Relaxed crystal structures

TbRhH3 (Cmcm), relaxed in r2SCAN:
{"group": "Cmcm", "cell": {"a": 3.816, "b": 11.347, "c": 4.659}, "sites": [["Tb", "4c", 0, 0.1293, 0.25], ["Rh", "4c", 0, 0.4176, 0.25], ["H", "4c", 0, 0.9203, 0.25], ["H", "8f", 0, 0.3138, 0.5033]]}

V3GaH3 (Pm-3n), relaxed in r2SCAN:
{"group": "Pm-3n", "cell": {"a": 4.976}, "sites": [["V", "6c", 0.25, 0, 0.5], ["Ga", "2a", 0, 0, 0], ["H", "6d", 0.25, 0.5, 0]]}

Li2Ni2H5 (P4/mmm), relaxed in r2SCAN:
{"group": "P4/mmm", "cell": {"a": 3.208, "c": 5.938}, "sites": [["Li", "1a", 0, 0, 0], ["Li", "1b", 0, 0, 0.5], ["Ni", "2h", 0.5, 0.5, 0.2714], ["H", "1c", 0.5, 0.5, 0], ["H", "4i", 0, 0.5, 0.2823]]}

V3AlH3 (Pm-3n), relaxed in r2SCAN:
{"group": "Pm-3n", "cell": {"a": 4.988}, "sites": [["V", "6c", 0.25, 0, 0.5], ["Al", "2a", 0, 0, 0], ["H", "6d", 0.25, 0.5, 0]]}
